Relaxed surfaces of Hf2GaSb3 (P-4m2)

Miller indices refer to the conventional cell with roughly a = 3.9 Å, c = 8.7 Å. A slab's termination, or an adsorbate's site, needn't be the most stable one. Unless it was free, the lattice is the bulk crystal's, which may come from another functional.

A (001) slab with H added as an adsorbate (Ga4HHf8Sb12), relaxed in r2SCAN with the first 16 atoms held:
25
Lattice="7.8167 0 0 0 7.8167 0 0 0 21.6868" pbc="T T F"
Sb 0 1.954 6.392
Sb 3.908 1.954 6.392
Sb 0 5.863 6.392
Sb 3.908 5.863 6.392
Hf 1.954 0 7.352
Hf 5.863 0 7.352
Hf 1.954 3.908 7.352
Hf 5.863 3.908 7.352
Ga 0 0 9.593
Ga 3.908 0 9.593
Sb 1.954 1.954 9.593
Sb 5.863 1.954 9.593
Ga 0 3.908 9.593
Ga 3.908 3.908 9.593
Sb 1.954 5.863 9.593
Sb 5.863 5.863 9.593
Hf 3.922 1.977 11.837
Hf 7.803 1.977 11.837
Hf 3.922 5.84 11.837
Hf 7.803 5.84 11.837
Sb 5.863 0 12.745
Sb 1.954 3.908 12.82
Sb 1.954 0 12.935
Sb 5.863 3.908 12.864
H 1.954 0 14.637

A (001) slab with H added as an adsorbate (Ga4HHf8Sb12), relaxed in r2SCAN with the first 16 atoms held:
25
Lattice="7.8167 0 0 0 7.8167 0 0 0 21.6868" pbc="T T F"
Sb 0 1.954 6.392
Sb 3.908 1.954 6.392
Sb 0 5.863 6.392
Sb 3.908 5.863 6.392
Hf 1.954 0 7.352
Hf 5.863 0 7.352
Hf 1.954 3.908 7.352
Hf 5.863 3.908 7.352
Ga 0 0 9.593
Ga 3.908 0 9.593
Sb 1.954 1.954 9.593
Sb 5.863 1.954 9.593
Ga 0 3.908 9.593
Ga 3.908 3.908 9.593
Sb 1.954 5.863 9.593
Sb 5.863 5.863 9.593
H 7.446 0 11.29
Hf 3.923 1.87 11.856
Hf 7.814 1.914 11.883
Hf 3.923 5.947 11.856
Hf 7.814 5.903 11.883
Sb 1.984 3.908 12.699
Sb 5.856 3.908 12.71
Sb 1.978 0 13.033
Sb 5.84 0 13.133
